Relaxed surfaces of TaS2I2 (P-1)

Miller indices refer to the conventional cell with roughly a = 7.1 Å, b = 6.9 Å, c = 7.5 Å, alpha = 68.5°, beta = 67.0°, gamma = 59.2°. A slab's termination, or an adsorbate's site, needn't be the most stable one. Unless it was free, the lattice is the bulk crystal's, which may come from another functional.

A (001) slab (8 I, 8 S and 4 Ta atoms), relaxed in r2SCAN+rVV10:
20
Lattice="6.8134 0 0 -3.1121 6.0801 0 0 0 25.9147" pbc="T T F"
S 0.19 5.923 7.438
I -0.247 0.722 7.815
I 2.606 3.149 7.82
S -0.664 4.508 8.615
Ta 2.201 0.733 9.482
Ta 1.498 5.346 9.474
S 4.363 1.572 10.345
I 1.082 2.928 11.131
I 3.941 5.34 11.138
S 3.514 0.154 11.52
S -0.098 1.449 14.395
I 3.176 2.342 14.777
I -0.778 4.755 14.784
S 5.866 0.031 15.57
Ta 1.215 0.87 16.432
Ta -1.194 2.337 16.441
S 0.968 3.174 17.3
I 3.662 0.881 18.1
I -2.302 4.534 18.095
S 0.114 1.76 18.476

A (001) slab (12 I, 12 S and 6 Ta atoms), relaxed in r2SCAN+rVV10 with the first 10 atoms held:
30
Lattice="6.8134 0 0 -3.1121 6.0801 0 0 0 32.8452" pbc="T T F"
S -0.102 1.45 14.38
I 3.175 2.345 14.764
I -0.777 4.753 14.772
S 5.864 0.031 15.555
Ta 1.214 0.871 16.415
Ta 5.618 2.334 16.43
S 0.968 3.175 17.29
I 3.656 0.86 18.081
I -2.317 4.532 18.073
S 0.12 1.755 18.465
S 0.19 5.923 7.438
I -0.247 0.722 7.815
I 2.606 3.149 7.82
S -0.664 4.508 8.615
Ta 2.201 0.733 9.482
Ta 1.498 5.346 9.474
S 4.363 1.572 10.345
I 1.082 2.928 11.131
I 3.941 5.34 11.138
S 3.514 0.154 11.52
S 3.318 3.051 21.325
I 5.75 0.278 21.715
I -0.221 3.945 21.707
S 2.468 1.634 22.5
Ta 4.63 2.473 23.363
Ta 2.221 3.939 23.372
S -2.429 4.777 24.23
I 4.226 0.056 25.026
I 0.265 2.484 25.03
S 3.53 3.363 25.407
